Relaxed structures from a DFT study of Ir on W's site at the 1/2⟨111⟩ edge dislocation in W (Im-3m)

They can include metastable forms and reference structures, such as a clean host or a free molecule. Learned potentials proposed many of the starting structures, and made any amorphous part.

The defect in the dipole's cell (IrW608), relaxed in PBEsol with the first 431 atoms held:
609
Lattice="39.8148 0 0 0.4843 31.2347 -2.5757 0 0 7.7272" pbc="T T T"
W 19.298 15.622 -1.289
W 0.711 15.689 -1.291
W 3.355 15.82 -1.294
W 16.659 15.759 -1.286
W 6.01 15.929 -1.294
W 14.012 15.882 -1.284
W 8.679 15.984 -1.291
W 11.351 15.967 -1.287
W 0.592 20.234 -1.29
W 19.429 20.182 -1.291
W 3.272 20.339 -1.292
W 16.762 20.297 -1.286
W 5.967 20.417 -1.292
W 11.377 20.444 -1.288
W 14.076 20.389 -1.286
W 8.672 20.455 -1.29
W 3.152 24.807 -1.289
W 16.925 24.777 -1.291
W 5.909 24.88 -1.291
W 8.663 24.918 -1.29
W 11.415 24.911 -1.289
W 14.168 24.861 -1.289
W 19.92 29.047 -1.291
W 40.011 29.091 -1.287
W 3.028 29.21 -1.289
W 17.08 29.177 -1.29
W 5.849 29.31 -1.29
W 14.257 29.289 -1.29
W 8.653 29.368 -1.291
W 11.45 29.361 -1.29
W 5.374 9.097 -0.057
W 7.901 9.272 -0.063
W 0.574 0.068 -0.001
W 17.627 0.074 -0.002
W 3.426 0.197 -0.001
W 14.772 0.211 -0.003
W 6.273 0.311 -0.003
W 11.928 0.324 0
W 9.102 0.365 -0.002
W 26.237 4.12 -0.001
W 29.012 4.095 0
W 31.789 4.123 0.001
W 23.455 4.192 0
W 34.573 4.195 0
W 20.657 4.295 0.002
W 37.372 4.295 -0.003
W 0.37 4.408 -0.006
W 17.84 4.415 0.005
W 3.21 4.536 -0.01
W 14.991 4.553 0.006
W 6.105 4.687 -0.01
W 12.079 4.715 -0.001
W 9.093 4.819 0
W 23.569 8.638 -0.002
W 26.292 8.576 -0.002
W 29.019 8.553 -0.001
W 31.748 8.574 0.001
W 34.474 8.634 0.002
W 20.855 8.729 0.001
W 37.193 8.722 -0.002
W 18.154 8.838 0.008
W 39.901 8.827 -0.008
W 2.76 8.949 -0.023
W 15.489 8.968 0.026
W 10.375 9.293 0.041
W 29.024 13.022 -0.001
W 31.713 13.048 0.002
W 23.664 13.137 -0.005
W 26.338 13.055 -0.004
W 34.39 13.124 0.003
W 37.052 13.234 0.002
W 21.007 13.252 -0.003
W 18.364 13.384 -0.001
W 39.701 13.363 0
W 2.523 13.502 -0.004
W 15.731 13.528 0.002
W 5.157 13.643 -0.005
W 7.801 13.742 -0.004
W 13.098 13.666 0.002
W 10.452 13.753 0
W 21.111 17.813 -0.002
W 18.472 17.949 0.001
W 39.592 17.923 -0.003
W 2.43 18.047 -0.005
W 5.097 18.148 -0.005
W 15.82 18.071 0.002
W 7.779 18.21 -0.003
W 10.468 18.217 0
W 13.151 18.166 0.002
W 18.644 22.481 -0.005
W 2.308 22.552 -0.002
W 5.031 22.632 -0.004
W 15.933 22.578 -0.001
W 7.758 22.681 -0.003
W 10.486 22.687 -0.001
W 13.212 22.651 0
W 18.875 26.91 -0.005
W 2.158 26.983 0
W 16.072 27.02 -0.002
W 4.952 27.076 -0.002
W 7.733 27.134 -0.003
W 10.508 27.145 -0.002
W 13.285 27.104 -0.001
W 38.972 31.217 -0.001
W 12.895 9.13 0.063
W 7.845 6.914 1.249
W 22.458 2.027 1.288
W 36.509 2.071 1.286
W 19.623 2.152 1.289
W 39.346 2.193 1.285
W 2.385 2.325 1.284
W 16.77 2.29 1.288
W 13.895 2.44 1.286
W 5.261 2.468 1.286
W 8.141 2.579 1.282
W 11.014 2.568 1.288
W 28.098 6.325 1.287
W 30.85 6.332 1.288
W 22.591 6.436 1.289
W 25.346 6.362 1.287
W 33.605 6.383 1.288
W 19.829 6.534 1.292
W 36.365 6.465 1.286
W 17.058 6.646 1.3
W 39.13 6.564 1.281
W 2.091 6.674 1.271
W 4.908 6.789 1.259
W 14.248 6.765 1.31
W 11.331 6.902 1.325
W 25.418 10.831 1.284
W 28.12 10.79 1.286
W 30.826 10.796 1.288
W 33.528 10.847 1.29
W 22.728 10.913 1.284
W 36.219 10.936 1.29
W 20.054 11.022 1.287
W 38.894 11.047 1.287
W 17.401 11.149 1.293
W 1.731 11.175 1.279
W 4.355 11.326 1.27
W 14.775 11.3 1.302
W 6.958 11.479 1.267
W 9.565 11.543 1.288
W 12.173 11.461 1.306
W 22.818 15.442 1.283
W 20.178 15.576 1.285
W 38.766 15.598 1.287
W 1.592 15.734 1.284
W 17.539 15.714 1.289
W 14.896 15.844 1.292
W 4.239 15.86 1.281
W 12.24 15.945 1.29
W 6.899 15.955 1.283
W 9.57 15.986 1.287
W 1.483 20.271 1.284
W 17.653 20.261 1.288
W 4.169 20.369 1.283
W 6.868 20.435 1.285
W 12.278 20.431 1.289
W 14.973 20.361 1.29
W 9.574 20.457 1.287
W 1.309 24.746 1.289
W 17.845 24.745 1.283
W 4.072 24.835 1.286
W 15.086 24.836 1.286
W 6.828 24.898 1.285
W 9.58 24.921 1.286
W 12.332 24.899 1.287
W 1.141 29.131 1.288
W 18.025 29.135 1.285
W 3.97 29.246 1.286
W 6.786 29.336 1.285
W 12.383 29.343 1.285
W 15.196 29.255 1.286
W 9.586 29.374 1.285
W 3.644 8.994 2.544
W 6.228 9.16 2.504
W 8.746 9.3 2.54
W 18.579 0.028 2.575
W 1.525 0.112 2.575
W 4.377 0.238 2.574
W 15.724 0.166 2.573
W 7.218 0.338 2.571
W 12.874 0.291 2.574
W 10.042 0.362 2.574
W 27.163 4.106 2.575
W 29.937 4.099 2.576
W 32.716 4.143 2.576
W 24.384 4.164 2.575
W 35.505 4.226 2.575
W 21.591 4.258 2.577
W 38.308 4.331 2.572
W 1.313 4.449 2.568
W 18.781 4.373 2.579
W 15.946 4.505 2.583
W 4.167 4.583 2.566
W 7.089 4.737 2.574
W 13.058 4.661 2.581
W 10.076 4.81 2.566
W 24.476 8.614 2.573
W 27.2 8.563 2.574
W 29.928 8.555 2.576
W 32.656 8.59 2.577
W 21.758 8.696 2.575
W 35.381 8.661 2.577
W 19.052 8.8 2.581
W 38.098 8.755 2.572
W 0.982 8.865 2.564
W 16.375 8.921 2.593
W 13.754 9.07 2.625
W 11.222 9.255 2.642
W 27.232 13.038 2.573
W 29.921 13.024 2.576
W 24.554 13.105 2.571
W 32.607 13.068 2.578
W 21.891 13.211 2.572
W 35.28 13.158 2.579
W 19.244 13.339 2.574
W 37.936 13.276 2.577
W 0.766 13.408 2.574
W 16.608 13.479 2.577
W 3.401 13.55 2.571
W 13.976 13.623 2.578
W 6.037 13.683 2.571
W 11.336 13.732 2.577
W 8.685 13.758 2.573
W 19.353 17.905 2.576
W 0.66 17.966 2.572
W 16.705 18.033 2.577
W 3.317 18.084 2.57
W 14.043 18.138 2.578
W 5.99 18.174 2.571
W 8.675 18.219 2.573
W 11.364 18.205 2.576
W 16.838 22.548 2.574
W 3.215 22.581 2.572
W 14.12 22.63 2.576
W 5.939 22.653 2.572
W 8.667 22.688 2.573
W 11.395 22.68 2.575
W 3.09 27.016 2.574
W 17.005 26.986 2.572
W 5.88 27.1 2.573
W 8.658 27.144 2.573
W 11.433 27.137 2.574
W 14.212 27.08 2.574
W 20.015 31.216 2.575
W 3.022 6.712 3.841
W 5.87 6.835 3.829
W 5.223 11.382 3.842
W 7.826 11.514 3.846
W 23.399 1.989 3.863
W 20.57 2.109 3.864
W 37.454 2.111 3.861
W 0.48 2.236 3.86
W 17.724 2.243 3.864
W 3.342 2.372 3.86
W 14.856 2.39 3.862
W 6.223 2.512 3.862
W 11.973 2.532 3.86
W 9.099 2.584 3.859
W 26.263 6.345 3.862
W 29.015 6.322 3.863
W 31.768 6.345 3.864
W 23.51 6.408 3.863
W 34.524 6.407 3.863
W 20.75 6.499 3.866
W 37.286 6.497 3.86
W 0.238 6.599 3.854
W 17.984 6.607 3.872
W 15.193 6.724 3.884
W 8.96 6.919 3.85
W 12.319 6.864 3.899
W 26.318 10.813 3.861
W 29.022 10.786 3.862
W 31.728 10.808 3.864
W 23.624 10.882 3.859
W 34.427 10.874 3.866
W 20.943 10.983 3.861
W 37.113 10.971 3.865
W 18.283 11.105 3.866
W 39.78 11.088 3.86
W 2.609 11.222 3.852
W 15.648 11.246 3.874
W 13.041 11.413 3.883
W 10.437 11.53 3.874
W 21.058 15.53 3.86
W 37.005 15.508 3.865
W 39.646 15.643 3.862
W 18.419 15.668 3.863
W 2.473 15.778 3.858
W 15.778 15.802 3.867
W 5.124 15.897 3.857
W 13.127 15.916 3.867
W 7.788 15.974 3.86
W 10.46 15.981 3.864
W 18.542 20.222 3.863
W 2.377 20.306 3.859
W 15.868 20.331 3.865
W 5.068 20.395 3.859
W 7.77 20.447 3.861
W 13.178 20.412 3.865
W 10.476 20.453 3.863
W 18.767 24.71 3.857
W 2.231 24.778 3.863
W 16.005 24.808 3.861
W 4.99 24.859 3.861
W 7.746 24.911 3.861
W 10.498 24.919 3.862
W 13.25 24.882 3.862
W 18.971 29.092 3.86
W 2.086 29.171 3.863
W 16.137 29.217 3.861
W 4.91 29.28 3.861
W 13.319 29.319 3.861
W 7.72 29.356 3.861
W 10.518 29.371 3.861
W 16.676 0.12 5.149
W 5.325 0.277 5.149
W 13.822 0.253 5.149
W 8.161 0.356 5.148
W 36.438 4.259 5.149
W 39.246 4.369 5.146
W 2.259 4.491 5.142
W 5.133 4.634 5.141
W 11.078 4.768 5.137
W 25.384 8.593 5.149
W 39.001 8.79 5.146
W 1.873 8.905 5.135
W 4.513 9.043 5.108
W 7.064 9.223 5.073
W 28.128 13.027 5.149
W 25.445 13.078 5.147
W 22.777 13.173 5.147
W 20.125 13.295 5.148
W 1.645 13.455 5.149
W 4.278 13.598 5.146
W 6.918 13.717 5.147
W 1.544 18.008 5.147
W 4.206 18.118 5.146
W 6.884 18.195 5.147
W 17.742 22.515 5.148
W 4.122 22.608 5.147
W 6.848 22.669 5.148
W 17.939 26.949 5.147
W 6.806 27.119 5.148
W 9.583 27.148 5.149
W 15.141 27.052 5.149
W 39.438 0.025 5.15
W 2.475 0.155 5.151
W 10.984 0.347 5.151
W 25.311 4.14 5.151
W 28.088 4.098 5.151
W 30.863 4.108 5.152
W 22.524 4.224 5.152
W 33.644 4.167 5.151
W 19.72 4.334 5.154
W 16.896 4.459 5.158
W 14.028 4.606 5.156
W 8.095 4.783 5.159
W 28.11 8.556 5.15
W 30.838 8.562 5.152
W 33.565 8.611 5.153
W 22.663 8.666 5.15
W 36.287 8.69 5.151
W 19.952 8.763 5.154
W 17.263 8.878 5.163
W 14.616 9.017 5.187
W 12.057 9.2 5.225
W 9.556 9.3 5.156
W 30.817 13.033 5.152
W 33.499 13.094 5.154
W 36.167 13.195 5.154
W 38.819 13.319 5.152
W 17.486 13.431 5.151
W 14.854 13.577 5.154
W 12.218 13.703 5.154
W 9.568 13.762 5.15
W 20.233 17.86 5.15
W 17.589 17.992 5.153
W 14.932 18.106 5.154
W 9.572 18.221 5.15
W 12.259 18.189 5.153
W 1.403 22.52 5.151
W 15.027 22.606 5.151
W 9.577 22.69 5.15
W 12.304 22.668 5.151
W 1.223 26.947 5.152
W 4.022 27.047 5.15
W 12.358 27.123 5.15
W 20.968 31.17 5.151
W 21.515 2.067 6.44
W 18.675 2.197 6.44
W 38.399 2.151 6.436
W 1.431 2.28 6.436
W 15.814 2.339 6.439
W 4.301 2.42 6.437
W 12.933 2.49 6.436
W 7.182 2.55 6.436
W 10.057 2.582 6.439
W 27.181 6.332 6.438
W 29.933 6.325 6.439
W 24.428 6.383 6.439
W 32.686 6.362 6.44
W 35.444 6.435 6.438
W 21.671 6.467 6.441
W 38.208 6.53 6.435
W 1.163 6.636 6.426
W 18.907 6.569 6.446
W 3.961 6.749 6.413
W 6.849 6.882 6.393
W 27.219 10.799 6.437
W 29.924 10.788 6.439
W 32.629 10.825 6.441
W 21.835 10.947 6.436
W 24.52 10.855 6.435
W 35.324 10.903 6.442
W 38.005 11.008 6.439
W 0.849 11.131 6.433
W 19.167 11.063 6.44
W 16.523 11.196 6.447
W 3.483 11.273 6.424
W 6.089 11.435 6.417
W 8.694 11.537 6.429
W 21.938 15.485 6.435
W 37.886 15.553 6.44
W 16.128 6.685 6.456
W 13.293 6.811 6.466
W 10.273 6.922 6.451
W 13.906 11.357 6.457
W 11.304 11.501 6.455
W 29.905 19.725 -1.262
W 27.3 19.759 -1.292
W 32.513 19.799 -1.262
W 24.69 19.888 -1.303
W 22.073 20.047 -1.296
W 35.118 19.966 -1.272
W 37.75 20.109 -1.283
W 28.258 24.321 -1.277
W 25.283 24.432 -1.318
W 34.64 24.49 -1.262
W 22.46 24.558 -1.304
W 37.439 24.605 -1.279
W 0.389 24.713 -1.285
W 19.687 24.674 -1.296
W 28.523 28.66 -1.31
W 31.407 28.691 -1.303
W 25.657 28.755 -1.295
W 34.29 28.817 -1.294
W 22.777 28.907 -1.292
W 37.163 28.962 -1.289
W 31.754 24.361 -1.238
W 26.539 22.052 -0.055
W 30.479 26.507 -0.06
W 26.382 17.547 0
W 29.029 17.493 0.006
W 31.677 17.529 0.009
W 34.319 17.641 0.007
W 23.743 17.667 -0.002
W 36.952 17.785 0.003
W 29.031 22.022 0.027
W 23.975 22.223 -0.031
W 34.094 22.194 0.048
W 36.731 22.334 0.016
W 21.33 22.365 -0.012
W 39.414 22.45 0.004
W 27.484 26.481 0.008
W 24.556 26.642 -0.011
W 33.457 26.601 0.005
W 21.696 26.785 -0.008
W 36.339 26.751 0.005
W 39.166 26.873 0.002
W 27.609 30.894 -0.008
W 30.43 30.883 -0.003
W 24.772 30.99 -0.004
W 33.266 30.962 -0.005
W 21.918 31.125 0
W 36.118 31.085 -0.004
W 31.547 22.006 0.082
Ir 30.054 24.25 1.157
W 25.277 1.923 1.285
W 28.078 1.869 1.284
W 30.874 1.886 1.284
W 33.684 1.96 1.287
W 25.47 15.329 1.284
W 28.136 15.266 1.287
W 30.807 15.272 1.293
W 33.471 15.345 1.294
W 36.123 15.463 1.291
W 28.165 19.735 1.282
W 25.555 19.829 1.272
W 30.767 19.75 1.316
W 33.377 19.855 1.312
W 22.948 19.996 1.279
W 35.992 20.016 1.3
W 20.313 20.138 1.284
W 38.634 20.152 1.29
W 26.241 24.373 1.251
W 32.767 24.384 1.331
W 23.4 24.518 1.267
W 35.596 24.53 1.308
W 20.609 24.636 1.278
W 38.36 24.642 1.295
W 29.489 28.642 1.273
W 26.615 28.711 1.279
W 32.369 28.726 1.279
W 23.734 28.857 1.284
W 35.252 28.867 1.285
W 20.869 29.001 1.285
W 38.115 29.006 1.288
W 27.372 21.978 2.534
W 24.842 22.172 2.537
W 28.509 26.38 2.55
W 27.263 17.517 2.577
W 29.912 17.493 2.582
W 24.622 17.623 2.575
W 32.557 17.562 2.583
W 35.196 17.69 2.582
W 21.989 17.764 2.574
W 37.831 17.831 2.576
W 29.867 21.995 2.621
W 34.968 22.244 2.608
W 22.22 22.322 2.559
W 19.543 22.443 2.57
W 37.622 22.375 2.588
W 0.501 22.486 2.578
W 31.495 26.495 2.553
W 25.526 26.584 2.563
W 22.645 26.74 2.565
W 34.426 26.652 2.577
W 37.287 26.796 2.583
W 19.812 26.871 2.57
W 40.102 26.911 2.577
W 28.552 30.871 2.568
W 31.374 30.899 2.571
W 25.721 30.95 2.572
W 34.216 31 2.572
W 22.87 31.079 2.575
W 37.069 31.129 2.573
W 32.391 22.064 2.667
W 27.216 24.333 3.828
W 24.333 24.478 3.846
W 21.534 24.598 3.849
W 27.582 28.655 3.842
W 26.212 1.899 3.861
W 29.008 1.868 3.861
W 31.808 1.904 3.861
W 34.624 1.995 3.862
W 26.359 15.303 3.861
W 29.026 15.261 3.865
W 31.696 15.29 3.869
W 23.702 15.401 3.859
W 34.357 15.382 3.87
W 29.034 19.709 3.874
W 26.428 19.79 3.852
W 31.634 19.769 3.888
W 23.822 19.946 3.852
W 34.247 19.909 3.883
W 21.195 20.094 3.858
W 36.869 20.064 3.872
W 39.52 20.193 3.864
W 30.757 24.319 3.916
W 33.694 24.447 3.894
W 36.51 24.568 3.881
W 39.284 24.678 3.868
W 30.452 28.65 3.85
W 24.696 28.804 3.858
W 33.328 28.767 3.853
W 36.207 28.915 3.862
W 21.823 28.955 3.86
W 39.064 29.05 3.865
W 22.867 17.716 5.148
W 28.225 21.971 5.124
W 25.699 22.113 5.106
W 23.103 22.275 5.13
W 20.441 22.405 5.142
W 29.48 26.401 5.126
W 26.502 26.524 5.14
W 32.479 26.545 5.149
W 23.596 26.693 5.142
W 20.753 26.829 5.144
W 26.665 30.917 5.141
W 29.491 30.869 5.143
W 32.321 30.928 5.146
W 23.821 31.034 5.15
W 35.166 31.042 5.147
W 38.02 31.173 5.149
W 28.145 17.5 5.154
W 30.794 17.505 5.161
W 25.502 17.583 5.152
W 33.437 17.6 5.158
W 36.074 17.736 5.156
W 38.711 17.877 5.15
W 30.709 21.969 5.23
W 33.233 22.139 5.219
W 35.843 22.29 5.175
W 38.515 22.414 5.158
W 35.386 26.704 5.159
W 38.226 26.834 5.155
W 27.146 1.881 6.436
W 29.941 1.872 6.436
W 32.745 1.93 6.437
W 24.339 1.954 6.437
W 35.565 2.032 6.438
W 27.247 15.28 6.438
W 29.916 15.263 6.442
W 32.584 15.316 6.446
W 24.586 15.364 6.434
W 35.24 15.422 6.444
